Relaxed structures: Pm-3m ScAl3(100) on Cc Cu2SiSe3(010)

8 cells of ScAl3(100) on 3 of Cu2SiSe3(010), with [001] along [101]; the film is strained by −0.7% and −4.6% in the plane and +1.8% along its normal. The learned potential PET-MAD placed the film on the substrate, for up to three pairs of terminations. DFT then relaxed up to 6 Å on each side of the interface, with the rest of the substrate held and the rest of the film rigid, and the same atoms of each slab alone.

The interface (72 Al, 48 Cu, 24 Sc, 72 Se and 24 Si atoms), relaxed in r2SCAN+rVV10:
240
Lattice="-4.5452 6.3166 0 -15.4141 -6.3166 0 0 0 48" pbc="T T F"
Se -17.592 -0.908 6.755
Se -10.939 -0.908 6.755
Se -4.286 -0.908 6.755
Se -15.346 -3.877 6.913
Se -13.238 2.44 6.913
Se -6.585 2.44 6.913
Si -17.223 -2.92 7.609
Si -10.57 -2.92 7.609
Si -8.462 3.396 7.609
Cu -14.851 -6.053 7.759
Cu -12.743 0.263 7.759
Cu -6.09 0.263 7.759
Se -12.015 -4.019 8.907
Cu -16.703 -0.162 8.854
Cu -10.049 -0.162 8.854
Cu -3.396 -0.162 8.854
Se -9.907 2.298 8.907
Se -3.254 2.298 8.907
Cu -14.309 -3.243 8.999
Cu -12.201 3.074 8.999
Cu -5.548 3.074 8.999
Se -14.34 -0.817 9.126
Se -7.686 -0.816 9.126
Se -5.579 5.5 9.126
Cu -11.051 -3.156 10.914
Si -13.204 -0.161 10.943
Si -6.551 -0.161 10.943
Cu -8.943 3.161 10.914
Cu -2.29 3.161 10.914
Si -4.443 6.156 10.943
Se -15.406 -4.074 11.022
Se -17.68 -0.764 10.969
Se -11.027 -0.764 10.969
Se -4.374 -0.764 10.969
Se -13.298 2.242 11.022
Se -6.645 2.242 11.022
Se -12.065 -3.931 12.936
Si -14.235 -3.311 12.938
Se -14.359 -0.912 12.867
Se -7.706 -0.912 12.867
Se -9.957 2.386 12.936
Se -3.304 2.386 12.936
Si -12.127 3.006 12.938
Si -5.474 3.006 12.938
Se -5.598 5.404 12.867
Cu -16.632 -0.002 12.962
Cu -9.979 -0.002 12.962
Cu -3.326 -0.002 12.962
Se -15.375 -3.958 14.775
Cu -19.905 -0.017 14.81
Cu -13.252 -0.017 14.81
Cu -6.598 -0.017 14.81
Se -13.267 2.358 14.775
Se -6.614 2.358 14.775
Cu -17.632 -3.175 14.926
Cu -10.979 -3.175 14.926
Cu -8.871 3.141 14.926
Se -17.647 -0.8 14.961
Se -10.994 -0.8 14.961
Se -4.341 -0.8 14.961
Cu -14.36 -3.161 16.774
Se -14.338 -0.773 16.8
Se -7.684 -0.773 16.8
Si -16.508 -0.152 16.799
Si -9.854 -0.152 16.799
Si -3.201 -0.152 16.799
Cu -12.252 3.156 16.774
Cu -5.599 3.156 16.774
Se -5.577 5.544 16.8
Se -12.087 -4.071 16.869
Se -9.979 2.246 16.869
Se -3.326 2.246 16.869
Se -17.686 -0.912 18.71
Se -11.033 -0.912 18.71
Se -4.38 -0.912 18.71
Se -15.392 -3.931 18.779
Si -17.562 -3.311 18.78
Si -10.909 -3.311 18.78
Cu -13.306 -0.002 18.805
Cu -6.653 -0.002 18.805
Se -13.284 2.386 18.779
Se -6.63 2.386 18.779
Si -8.801 3.006 18.78
Cu -4.545 6.314 18.805
Se -12.048 -3.958 20.618
Se -9.94 2.358 20.618
Se -3.287 2.358 20.618
Cu -16.578 -0.017 20.653
Cu -9.925 -0.017 20.653
Cu -3.272 -0.017 20.653
Cu -14.305 -3.175 20.769
Se -14.32 -0.8 20.803
Se -7.667 -0.8 20.803
Cu -12.198 3.141 20.769
Cu -5.544 3.141 20.769
Se -5.56 5.517 20.803
Cu -11.033 -3.161 22.617
Se -17.664 -0.773 22.643
Se -11.011 -0.773 22.643
Se -4.358 -0.773 22.643
Si -19.834 -0.152 22.641
Si -13.181 -0.152 22.641
Si -6.528 -0.152 22.641
Cu -8.925 3.156 22.617
Cu -2.272 3.156 22.617
Se -15.413 -4.071 22.712
Se -13.305 2.246 22.712
Se -6.652 2.246 22.712
Se -7.724 -0.915 24.548
Se -3.338 2.338 24.543
Se -5.625 5.39 24.523
Se -12.048 -3.968 24.57
Si -14.205 -3.303 24.639
Se -14.345 -0.891 24.552
Se -9.956 2.338 24.576
Cu -16.654 -0.039 24.695
Cu -10 -0.043 24.673
Cu -3.326 -0.031 24.654
Si -12.11 3.001 24.652
Si -5.494 2.984 24.665
Cu -19.834 0.032 26.336
Cu -17.566 -3.185 26.408
Cu -10.834 -3.081 26.407
Cu -6.539 -0.034 26.425
Cu -13.093 0.073 26.384
Se -15.334 -3.935 26.501
Cu -8.85 3.143 26.488
Se -4.347 -0.845 26.608
Se -6.606 2.345 26.568
Se -13.159 2.435 26.582
Se -17.693 -0.87 26.662
Se -10.901 -0.755 26.74
Se -12.053 -4.077 28.205
Se -14.417 -0.799 28.183
Se -5.628 5.548 28.218
Se -3.27 2.216 28.281
Se -7.561 -0.731 28.54
Si -16.607 -0.064 28.535
Si -3.31 -0.112 28.555
Se -9.832 2.399 28.573
Cu -14.337 -3.237 28.689
Si -9.847 -0.002 28.668
Cu -5.547 3.111 28.713
Cu -12.303 3.036 28.915
Sc -5.778 0.547 30.557
Sc -8.043 3.705 30.569
Sc -12.305 -4.129 30.741
Sc -14.543 -1.012 30.731
Al -13.948 1.851 30.746
Sc -2.479 2.901 30.697
Sc -4.777 6.081 30.664
Sc -9.032 -1.682 30.785
Sc -11.198 1.313 30.787
Al -15.081 -3.767 30.954
Al -6.275 -2.216 30.998
Al -11.797 -1.399 30.983
Al -17.359 -0.61 30.965
Al -2.997 0.143 31.107
Al -8.479 0.997 31.119
Al -5.312 3.281 31.062
Al -3.618 4.505 32.848
Al -13.957 -5.332 32.869
Al -10.623 -2.987 32.862
Al -13.436 -2.578 32.888
Al -16.208 -2.2 32.87
Al -4.618 -1.02 32.879
Al -7.355 -0.618 32.912
Al -10.17 -0.226 32.947
Al -12.933 0.223 32.861
Al -15.7 0.585 32.855
Al -1.295 1.373 32.861
Al -4.14 1.739 32.886
Al -6.878 2.149 32.904
Al -9.65 2.572 32.913
Al -12.43 2.944 32.89
Al -6.398 4.875 32.89
Sc -2.458 2.939 34.947
Sc -12.295 -4.168 34.968
Al -15.081 -3.767 34.978
Al -6.246 -2.193 34.98
Sc -9.019 -1.797 34.996
Al -11.798 -1.399 34.977
Sc -14.58 -0.993 34.966
Al -17.353 -0.608 34.966
Al -2.967 0.172 34.962
Sc -5.732 0.568 35.003
Al -8.514 0.968 34.972
Sc -11.295 1.364 34.996
Al -14.064 1.764 34.982
Al -5.24 3.332 34.98
Sc -8.014 3.737 35.009
Sc -4.728 6.095 34.95
Al -13.95 -5.348 37.059
Al -10.665 -2.979 37.059
Al -13.443 -2.586 37.057
Al -16.223 -2.189 37.059
Al -4.599 -1.007 37.057
Al -7.379 -0.61 37.059
Al -10.158 -0.217 37.057
Al -12.937 0.179 37.059
Al -15.716 0.572 37.057
Al -1.314 1.362 37.057
Al -4.094 1.758 37.059
Al -6.872 2.151 37.057
Al -9.652 2.548 37.059
Al -12.43 2.941 37.057
Al -3.587 4.52 37.057
Al -6.367 4.917 37.059
Sc -12.309 -4.164 39.112
Sc -9.023 -1.795 39.112
Sc -14.581 -1.006 39.112
Sc -5.738 0.573 39.112
Sc -11.296 1.363 39.112
Sc -2.452 2.942 39.112
Sc -8.01 3.732 39.112
Sc -4.725 6.1 39.112
Al -15.087 -3.771 39.175
Al -6.244 -2.191 39.175
Al -11.802 -1.402 39.175
Al -17.359 -0.612 39.175
Al -2.958 0.177 39.175
Al -8.516 0.967 39.175
Al -14.074 1.756 39.175
Al -5.231 3.336 39.175
Al -13.948 -5.347 41.267
Al -10.663 -2.978 41.267
Al -13.443 -2.582 41.279
Al -16.221 -2.189 41.267
Al -4.599 -1.003 41.279
Al -7.378 -0.61 41.267
Al -10.157 -0.214 41.279
Al -12.936 0.18 41.267
Al -15.715 0.576 41.279
Al -1.314 1.366 41.279
Al -4.092 1.759 41.267
Al -6.872 2.155 41.279
Al -9.65 2.549 41.267
Al -12.43 2.945 41.279
Al -3.587 4.524 41.279
Al -6.365 4.917 41.267

The strained slab of Pm-3m ScAl3(100) alone (72 Al and 24 Sc atoms), relaxed in r2SCAN+rVV10:
96
Lattice="-4.5452 6.3166 0 -15.4141 -6.3166 0 0 0 24" pbc="T T F"
Sc -12.288 -4.153 6.705
Sc -9.002 -1.785 6.705
Sc -14.56 -0.995 6.705
Sc -5.717 0.584 6.705
Sc -11.275 1.374 6.705
Sc -2.432 2.953 6.705
Sc -7.99 3.742 6.705
Sc -4.704 6.111 6.705
Al -15.067 -3.758 6.868
Al -6.223 -2.179 6.868
Al -11.781 -1.39 6.868
Al -17.339 -0.6 6.868
Al -2.938 0.189 6.868
Al -8.496 0.979 6.868
Al -14.054 1.769 6.868
Al -5.211 3.348 6.868
Al -13.93 -5.338 8.828
Al -10.645 -2.969 8.828
Al -13.424 -2.574 8.819
Al -16.203 -2.179 8.828
Al -4.581 -0.995 8.819
Al -7.36 -0.6 8.828
Al -10.139 -0.205 8.819
Al -12.918 0.189 8.828
Al -15.697 0.584 8.819
Al -1.295 1.374 8.819
Al -4.074 1.769 8.828
Al -6.853 2.163 8.819
Al -9.632 2.558 8.828
Al -12.411 2.953 8.819
Al -3.568 4.532 8.819
Al -6.347 4.927 8.828
Sc -12.288 -4.154 10.921
Al -15.067 -3.759 10.926
Al -6.223 -2.18 10.926
Sc -9.002 -1.785 10.921
Al -11.781 -1.39 10.926
Sc -14.56 -0.995 10.921
Al -17.339 -0.6 10.926
Al -2.938 0.189 10.926
Sc -5.717 0.584 10.921
Al -8.496 0.979 10.926
Sc -11.275 1.373 10.921
Al -14.054 1.768 10.926
Sc -2.432 2.953 10.921
Al -5.211 3.348 10.926
Sc -7.99 3.742 10.921
Sc -4.704 6.111 10.921
Al -13.931 -5.337 13.001
Al -10.645 -2.968 13.001
Al -13.424 -2.575 12.998
Al -16.203 -2.179 13.001
Al -4.58 -0.996 12.998
Al -7.36 -0.6 13.001
Al -10.138 -0.207 12.998
Al -12.918 0.19 13.001
Al -15.696 0.583 12.998
Al -1.295 1.372 12.998
Al -4.075 1.769 13.001
Al -6.853 2.162 12.998
Al -9.633 2.559 13.001
Al -12.411 2.952 12.998
Al -3.567 4.531 12.998
Al -6.347 4.927 13.001
Sc -12.289 -4.154 15.053
Al -15.068 -3.76 15.116
Al -6.224 -2.181 15.116
Sc -9.004 -1.785 15.053
Al -11.782 -1.391 15.116
Sc -14.562 -0.995 15.053
Al -17.34 -0.602 15.116
Al -2.939 0.188 15.116
Sc -5.718 0.584 15.053
Al -8.497 0.977 15.116
Sc -11.276 1.374 15.053
Al -14.055 1.767 15.116
Sc -2.433 2.953 15.053
Al -5.211 3.346 15.116
Sc -7.991 3.742 15.053
Sc -4.706 6.111 15.053
Al -13.929 -5.337 17.208
Al -10.644 -2.968 17.208
Al -13.423 -2.572 17.22
Al -16.202 -2.178 17.208
Al -4.58 -0.993 17.22
Al -7.358 -0.599 17.208
Al -10.138 -0.203 17.22
Al -12.916 0.191 17.208
Al -15.696 0.587 17.22
Al -1.295 1.376 17.22
Al -4.073 1.77 17.208
Al -6.853 2.166 17.22
Al -9.631 2.559 17.208
Al -12.411 2.955 17.22
Al -3.567 4.535 17.22
Al -6.346 4.928 17.208

The interface (72 Al, 48 Cu, 24 Sc, 72 Se and 24 Si atoms), relaxed in r2SCAN+rVV10:
240
Lattice="-4.5452 6.3166 0 -15.4141 -6.3166 0 0 0 48" pbc="T T F"
Se -17.592 -0.908 6.879
Se -10.939 -0.908 6.879
Se -4.286 -0.908 6.879
Se -15.346 -3.877 7.038
Se -13.238 2.44 7.038
Se -6.585 2.44 7.038
Si -17.223 -2.92 7.734
Si -10.57 -2.92 7.734
Si -8.462 3.396 7.734
Cu -14.851 -6.053 7.884
Cu -12.743 0.263 7.884
Cu -6.09 0.263 7.884
Se -12.015 -4.019 9.032
Cu -16.703 -0.162 8.978
Cu -10.049 -0.162 8.978
Cu -3.396 -0.162 8.978
Se -9.907 2.298 9.032
Se -3.254 2.298 9.032
Cu -14.309 -3.243 9.124
Cu -12.201 3.074 9.124
Cu -5.548 3.074 9.124
Se -14.34 -0.817 9.251
Se -7.686 -0.816 9.251
Se -5.579 5.5 9.251
Cu -11.051 -3.156 11.039
Cu -8.943 3.161 11.039
Cu -2.29 3.161 11.039
Se -15.406 -4.074 11.147
Se -17.68 -0.764 11.094
Se -11.027 -0.764 11.094
Se -4.374 -0.764 11.094
Si -13.204 -0.161 11.068
Si -6.551 -0.161 11.068
Se -13.298 2.242 11.147
Se -6.645 2.242 11.147
Si -4.443 6.156 11.068
Se -14.359 -0.912 12.992
Se -7.706 -0.912 12.992
Se -5.598 5.404 12.992
Se -12.065 -3.931 13.061
Si -14.235 -3.311 13.062
Cu -16.632 -0.002 13.087
Cu -9.979 -0.002 13.087
Cu -3.326 -0.002 13.087
Se -9.957 2.386 13.061
Se -3.304 2.386 13.061
Si -12.127 3.006 13.062
Si -5.474 3.006 13.062
Se -15.375 -3.958 14.9
Cu -19.905 -0.017 14.935
Cu -13.252 -0.017 14.935
Cu -6.598 -0.017 14.935
Se -13.267 2.358 14.9
Se -6.614 2.358 14.9
Cu -17.632 -3.175 15.051
Cu -10.979 -3.175 15.051
Se -17.647 -0.8 15.085
Se -10.994 -0.8 15.085
Se -4.341 -0.8 15.085
Cu -8.871 3.141 15.051
Cu -14.36 -3.161 16.899
Se -14.338 -0.773 16.925
Se -7.684 -0.773 16.925
Si -16.508 -0.152 16.923
Si -9.854 -0.152 16.923
Si -3.201 -0.152 16.923
Cu -12.252 3.156 16.899
Cu -5.599 3.156 16.899
Se -5.577 5.544 16.925
Se -12.087 -4.071 16.994
Se -9.979 2.246 16.994
Se -3.326 2.246 16.994
Se -17.686 -0.912 18.834
Se -11.033 -0.912 18.834
Se -4.38 -0.912 18.834
Se -15.392 -3.931 18.904
Si -17.562 -3.311 18.905
Si -10.909 -3.311 18.905
Cu -13.306 -0.002 18.93
Cu -6.653 -0.002 18.93
Se -13.284 2.386 18.904
Se -6.63 2.386 18.904
Si -8.801 3.006 18.905
Cu -4.545 6.314 18.93
Se -12.048 -3.958 20.743
Se -9.94 2.358 20.743
Se -3.287 2.358 20.743
Cu -16.578 -0.017 20.778
Cu -9.925 -0.017 20.778
Cu -3.272 -0.017 20.778
Cu -14.305 -3.175 20.893
Se -14.32 -0.8 20.928
Se -7.667 -0.8 20.928
Cu -12.198 3.141 20.893
Cu -5.544 3.141 20.893
Se -5.56 5.517 20.928
Cu -11.033 -3.161 22.742
Cu -8.925 3.156 22.742
Cu -2.272 3.156 22.742
Se -15.413 -4.071 22.837
Se -17.664 -0.773 22.767
Se -11.011 -0.773 22.767
Se -4.358 -0.773 22.767
Si -19.834 -0.152 22.766
Si -13.181 -0.152 22.766
Si -6.528 -0.152 22.766
Se -13.305 2.246 22.837
Se -6.652 2.246 22.837
Se -5.603 5.403 24.649
Se -12.036 -3.926 24.713
Se -14.319 -0.888 24.678
Se -7.696 -0.93 24.736
Cu -16.513 0.046 24.657
Cu -3.292 -0.035 24.743
Se -3.317 2.326 24.666
Si -14.204 -3.299 24.755
Cu -9.948 -0.036 24.789
Se -9.962 2.345 24.759
Si -12.129 2.977 24.843
Si -5.472 2.983 24.755
Cu -15.213 -6.171 26.396
Cu -17.511 -3.196 26.518
Se -17.645 -0.866 26.498
Cu -10.889 -3.152 26.627
Cu -13.146 0.011 26.571
Cu -6.482 -0.049 26.634
Se -6.627 2.32 26.588
Se -15.256 -3.837 26.676
Se -4.275 -0.846 26.707
Cu -8.863 3.13 26.699
Se -10.963 -0.824 26.837
Se -13.189 2.388 26.808
Se -5.495 5.664 28.298
Se -3.27 2.328 28.398
Se -12.038 -4.24 28.492
Se -14.501 -0.657 28.53
Si -16.863 -0.271 28.522
Si -3.193 -0.015 28.529
Cu -5.522 3.263 28.493
Se -7.213 -0.658 28.903
Se -9.535 2.476 28.916
Cu -14.273 -3.21 28.984
Si -10.775 -0.834 29.155
Cu -12.81 2.445 29.373
Al -8.88 0.49 30.546
Al -6.461 -2.559 30.608
Al -14.526 1.151 30.644
Al -9.486 -2.229 30.698
Al -5.078 5.628 30.744
Al -12.757 -4.604 30.845
Al -15.483 -4.279 30.805
Al -15 -1.619 30.837
Al -17.711 -1.049 30.753
Al -6.027 0.194 30.841
Al -11.622 0.796 30.75
Al -2.743 2.505 30.796
Al -8.201 3.3 30.78
Al -12.19 -1.878 30.905
Al -3.373 -0.349 30.913
Al -5.606 2.873 30.874
Sc -12.762 2.491 32.642
Al -9.976 2.082 32.748
Al -14.296 -5.795 32.802
Al -10.998 -3.436 32.809
Al -16.545 -2.674 32.844
Al -7.707 -1.058 32.753
Al -13.262 -0.281 32.815
Al -4.432 1.315 32.826
Sc -3.907 4.079 32.846
Sc -13.771 -3.038 32.936
Sc -4.954 -1.491 32.884
Sc -10.458 -0.666 32.91
Sc -16.05 0.106 32.857
Sc -1.654 0.887 32.872
Sc -7.238 1.672 32.922
Al -6.69 4.431 32.857
Al -12.631 -4.631 34.926
Al -15.424 -4.24 34.948
Al -6.586 -2.664 34.886
Al -9.333 -2.277 34.898
Al -12.122 -1.862 34.944
Al -14.907 -1.46 34.931
Al -17.691 -1.075 34.934
Al -3.288 -0.287 34.942
Al -6.072 0.106 34.929
Al -8.846 0.504 34.927
Al -11.631 0.925 34.894
Al -14.392 1.304 34.886
Al -2.782 2.478 34.921
Al -8.343 3.262 34.929
Al -5.053 5.634 34.924
Al -5.556 2.874 34.951
Al -14.277 -5.813 36.989
Al -10.991 -3.444 36.989
Sc -13.771 -3.048 36.995
Al -16.549 -2.655 36.989
Sc -4.928 -1.469 36.995
Al -7.706 -1.076 36.989
Sc -10.486 -0.679 36.995
Al -13.264 -0.286 36.989
Sc -16.044 0.11 36.995
Sc -1.643 0.9 36.995
Al -4.421 1.293 36.989
Sc -7.201 1.689 36.995
Al -9.979 2.083 36.989
Sc -12.759 2.479 36.995
Sc -3.915 4.058 36.995
Al -6.693 4.452 36.989
Al -12.636 -4.625 39.09
Al -15.414 -4.229 39.09
Al -6.571 -2.649 39.09
Al -9.35 -2.256 39.09
Al -12.129 -1.86 39.09
Al -14.908 -1.466 39.09
Al -17.687 -1.07 39.09
Al -3.286 -0.281 39.09
Al -6.065 0.113 39.09
Al -8.844 0.509 39.09
Al -11.623 0.902 39.09
Al -14.402 1.298 39.09
Al -2.779 2.482 39.09
Al -5.558 2.878 39.09
Al -8.337 3.271 39.09
Al -5.052 5.64 39.09
Al -14.28 -5.808 41.145
Al -10.995 -3.439 41.145
Sc -13.776 -3.046 41.144
Al -16.553 -2.649 41.145
Sc -4.932 -1.466 41.144
Al -7.71 -1.07 41.145
Sc -10.49 -0.677 41.144
Al -13.268 -0.281 41.145
Sc -16.048 0.113 41.144
Sc -1.647 0.902 41.144
Al -4.424 1.298 41.145
Sc -7.205 1.692 41.144
Al -9.982 2.088 41.145
Sc -12.763 2.481 41.144
Sc -3.92 4.061 41.144
Al -6.697 4.457 41.145

The strained slab of Pm-3m ScAl3(100) alone (72 Al and 24 Sc atoms), relaxed in r2SCAN+rVV10:
96
Lattice="-4.5452 6.3166 0 -15.4141 -6.3166 0 0 0 24" pbc="T T F"
Al -12.598 -4.628 6.797
Al -15.377 -4.233 6.801
Al -6.533 -2.655 6.801
Al -9.312 -2.259 6.797
Al -12.091 -1.865 6.801
Al -14.87 -1.47 6.797
Al -17.65 -1.075 6.801
Al -3.248 -0.285 6.801
Al -6.027 0.109 6.797
Al -8.806 0.504 6.801
Al -11.585 0.899 6.797
Al -14.364 1.294 6.801
Al -2.741 2.478 6.797
Al -5.521 2.872 6.801
Al -8.299 3.268 6.797
Al -5.014 5.637 6.797
Al -14.241 -5.813 8.865
Al -10.955 -3.444 8.865
Sc -13.734 -3.049 8.922
Al -16.513 -2.654 8.865
Sc -4.891 -1.47 8.922
Al -7.67 -1.075 8.865
Sc -10.449 -0.68 8.922
Al -13.228 -0.286 8.865
Sc -16.007 0.109 8.922
Sc -1.605 0.899 8.922
Al -4.384 1.294 8.865
Sc -7.163 1.688 8.922
Al -9.942 2.083 8.865
Sc -12.721 2.478 8.922
Sc -3.878 4.057 8.922
Al -6.657 4.452 8.865
Al -12.598 -4.628 10.99
Al -15.377 -4.234 11.002
Al -6.534 -2.654 11.002
Al -9.312 -2.26 10.99
Al -12.091 -1.865 11.002
Al -14.87 -1.47 10.99
Al -17.649 -1.075 11.002
Al -3.247 -0.286 11.002
Al -6.027 0.109 10.99
Al -8.806 0.504 11.002
Al -11.585 0.899 10.99
Al -14.364 1.294 11.002
Al -2.742 2.478 10.99
Al -5.521 2.873 11.002
Al -8.3 3.267 10.99
Al -5.014 5.636 10.99
Al -14.239 -5.814 13.067
Al -10.954 -3.445 13.067
Sc -13.734 -3.049 13.072
Al -16.512 -2.655 13.067
Sc -4.891 -1.47 13.072
Al -7.669 -1.076 13.067
Sc -10.449 -0.68 13.072
Al -13.226 -0.286 13.067
Sc -16.007 0.11 13.072
Sc -1.605 0.899 13.072
Al -4.383 1.293 13.067
Sc -7.163 1.689 13.072
Al -9.941 2.082 13.067
Sc -12.721 2.478 13.072
Sc -3.878 4.058 13.072
Al -6.656 4.451 13.067
Al -12.598 -4.625 15.168
Al -15.377 -4.229 15.168
Al -6.534 -2.65 15.168
Al -9.313 -2.256 15.168
Al -12.092 -1.86 15.168
Al -14.871 -1.467 15.168
Al -17.65 -1.071 15.168
Al -3.248 -0.281 15.168
Al -6.027 0.112 15.168
Al -8.806 0.508 15.168
Al -11.585 0.902 15.168
Al -14.364 1.298 15.168
Al -2.742 2.481 15.168
Al -5.521 2.877 15.168
Al -8.3 3.271 15.168
Al -5.015 5.639 15.168
Al -14.243 -5.808 17.222
Al -10.958 -3.439 17.222
Sc -13.738 -3.046 17.222
Al -16.516 -2.65 17.222
Sc -4.895 -1.467 17.222
Al -7.672 -1.071 17.222
Sc -10.453 -0.677 17.222
Al -13.23 -0.281 17.222
Sc -16.011 0.112 17.222
Sc -1.61 0.902 17.222
Al -4.387 1.298 17.222
Sc -7.168 1.691 17.222
Al -9.945 2.088 17.222
Sc -12.726 2.481 17.222
Sc -3.882 4.06 17.222
Al -6.66 4.456 17.222
